Relaxed structures: Ibam Ba2ZnBi2(010) on P21/c TaON(100)

1 cell of Ba2ZnBi2(010) on 2 of TaON(100), with [100] along [011]; the film is strained by +2.3% and −1.8% in the plane and +0.1% along its normal. The learned potential PET-MAD placed the film on the substrate, for up to three pairs of terminations. DFT then relaxed up to 6 Å on each side of the interface, with the rest of the substrate held and the rest of the film rigid, and the same atoms of each slab alone.

The interface (16 Ba, 16 Bi, 32 N, 32 O, 32 Ta and 8 Zn atoms), relaxed in r2SCAN+rVV10:
136
Lattice="5.0313 5.1739 0 -5.0313 5.1739 0 0 0 60.48" pbc="T T F"
O 1.349 2.797 6.864
O -3.862 5.383 6.865
O 1.169 5.383 6.865
O 1.348 7.971 6.864
Ta 0.358 3.987 8.009
Ta -2.874 6.575 8.006
Ta 2.157 6.575 8.006
Ta 0.358 9.161 8.009
N -1.252 2.757 8.6
N -1.264 5.346 8.597
N 3.767 5.346 8.597
N -1.252 7.931 8.6
N 1.22 2.645 9.352
N -3.737 5.233 9.351
N 1.295 5.233 9.351
N 1.22 7.819 9.352
Ta -0.277 1.399 9.966
Ta -2.238 3.986 9.964
Ta 2.793 3.986 9.964
Ta -0.277 6.573 9.966
O -1.636 2.288 11.092
O -0.88 4.875 11.091
O 4.152 4.875 11.091
O -1.636 7.462 11.092
O 0.858 1.373 11.745
O -3.372 3.96 11.743
O 1.659 3.96 11.743
O 0.857 6.547 11.745
Ta 0.225 4.829 12.849
Ta -2.74 7.416 12.849
Ta 2.291 7.416 12.849
Ta 0.225 10.003 12.849
N -1.226 3.582 13.58
N -1.29 6.169 13.58
N 3.742 6.169 13.58
N -1.226 8.756 13.58
N 1.226 3.473 14.139
N -3.742 6.06 14.139
N 1.29 6.06 14.139
N 1.226 8.647 14.139
Ta -0.225 2.226 14.87
Ta -2.291 4.813 14.87
Ta 2.74 4.813 14.87
Ta -0.225 7.4 14.87
O -1.652 3.083 15.994
O -0.864 5.67 15.994
O 4.168 5.67 15.994
O -1.652 8.257 15.994
O 0.864 2.208 16.612
O -3.379 4.795 16.612
O 1.652 4.795 16.612
O 0.864 7.382 16.612
Ta 0.225 0.478 17.736
Ta -2.74 3.065 17.736
Ta 2.291 3.065 17.736
Ta 0.225 5.652 17.736
N -1.29 1.818 18.468
N -1.226 4.405 18.468
N 3.805 4.405 18.468
N -1.29 6.992 18.468
N 1.29 1.709 19.027
N -3.805 4.296 19.027
N 1.226 4.296 19.027
N 1.29 6.883 19.027
Ta -0.225 3.049 19.758
Ta -2.291 5.636 19.758
Ta 2.74 5.636 19.758
Ta -0.225 8.223 19.758
O -0.857 1.32 20.877
O -1.66 3.907 20.872
O 3.377 3.912 20.876
O -0.856 6.5 20.875
O 0.88 3.022 21.514
O -3.393 5.607 21.515
O 1.644 5.609 21.517
O 0.884 8.193 21.513
Ta 0.257 1.317 22.633
Ta -2.78 3.904 22.64
Ta 2.261 3.912 22.639
Ta 0.269 6.501 22.635
N -1.208 5.217 23.229
N -1.289 2.638 23.256
N 3.814 5.219 23.276
N -1.272 7.828 23.252
N 1.261 2.584 23.998
N -3.774 5.166 24.005
N 1.265 5.172 24.019
N 1.264 7.756 24.021
Ta -2.192 6.517 24.523
Ta -0.328 3.938 24.59
Ta 2.851 6.509 24.575
Ta -0.331 9.09 24.651
O -1.318 5.168 25.743
O -1.211 2.583 25.763
O 3.796 5.21 25.795
O -1.312 7.73 25.776
Ba -0.715 1.455 28.019
Ba -1.117 6.334 28.046
Bi 1.364 8.869 28.323
Bi 1.683 4.136 28.418
Zn -0.942 9.089 29.942
Zn 1.573 6.504 29.983
Bi 3.874 6.269 31.617
Bi -0.738 6.769 31.641
Ba 1.347 3.717 31.95
Ba -3.237 4.142 31.899
Ba 3.866 6.308 35.23
Ba -0.724 6.744 35.228
Bi 1.373 3.716 35.558
Bi -3.263 4.164 35.559
Zn -0.941 3.937 37.173
Zn -3.457 6.524 37.185
Bi -0.745 1.575 38.801
Bi -1.142 6.3 38.8
Ba 1.794 4.156 39.131
Ba 1.351 8.893 39.129
Ba -0.724 1.57 42.431
Ba -1.165 6.308 42.432
Bi 1.769 4.164 42.761
Bi 1.373 8.89 42.76
Zn 1.575 6.524 44.388
Zn -0.941 9.111 44.376
Bi 3.889 6.3 46.003
Bi -0.745 6.749 46.004
Ba 1.351 3.719 46.332
Ba -3.237 4.156 46.333
Ba 3.866 6.308 49.635
Ba -0.724 6.744 49.633
Bi 1.389 3.711 49.99
Bi -3.276 4.168 49.99
Zn -0.937 3.945 51.56
Zn -3.455 6.53 51.596
Bi -0.753 1.592 53.227
Bi -1.131 6.293 53.228
Ba -3.64 3.768 53.492
Ba 1.762 4.114 53.495

The strained slab of Ibam Ba2ZnBi2(010) alone (16 Ba, 16 Bi and 8 Zn atoms), relaxed in r2SCAN+rVV10:
40
Lattice="5.0313 5.1739 0 -5.0313 5.1739 0 0 0 40.32" pbc="T T F"
Ba -0.731 1.554 7.505
Ba -1.11 6.375 7.504
Bi -3.624 3.731 7.721
Bi 1.784 4.198 7.72
Zn -0.92 9.138 9.342
Zn 1.595 6.551 9.382
Bi -1.109 1.143 10.995
Bi -0.733 6.783 10.994
Ba 1.378 3.76 11.298
Ba -3.22 4.166 11.3
Ba 3.889 6.322 14.615
Ba -0.7 6.758 14.614
Bi 1.396 3.729 14.943
Bi -3.239 4.177 14.944
Zn -0.918 3.951 16.558
Zn -3.433 6.538 16.57
Bi -0.722 1.589 18.186
Bi -1.118 6.314 18.185
Ba 1.818 4.17 18.516
Ba 1.375 8.907 18.514
Ba -0.7 1.584 21.816
Ba -1.142 6.322 21.817
Bi 1.792 4.177 22.146
Bi 1.396 8.903 22.145
Zn 1.598 6.538 23.773
Zn -0.918 9.125 23.761
Bi 3.913 6.314 25.388
Bi -0.722 6.762 25.389
Ba 1.375 3.733 25.717
Ba -3.213 4.17 25.718
Ba 3.889 6.322 29.02
Ba -0.7 6.758 29.018
Bi 1.413 3.725 29.375
Bi -3.252 4.181 29.375
Zn -0.914 3.959 30.945
Zn -3.431 6.544 30.981
Bi -0.729 1.606 32.612
Bi -1.107 6.307 32.613
Ba -3.617 3.782 32.877
Ba 1.785 4.128 32.88
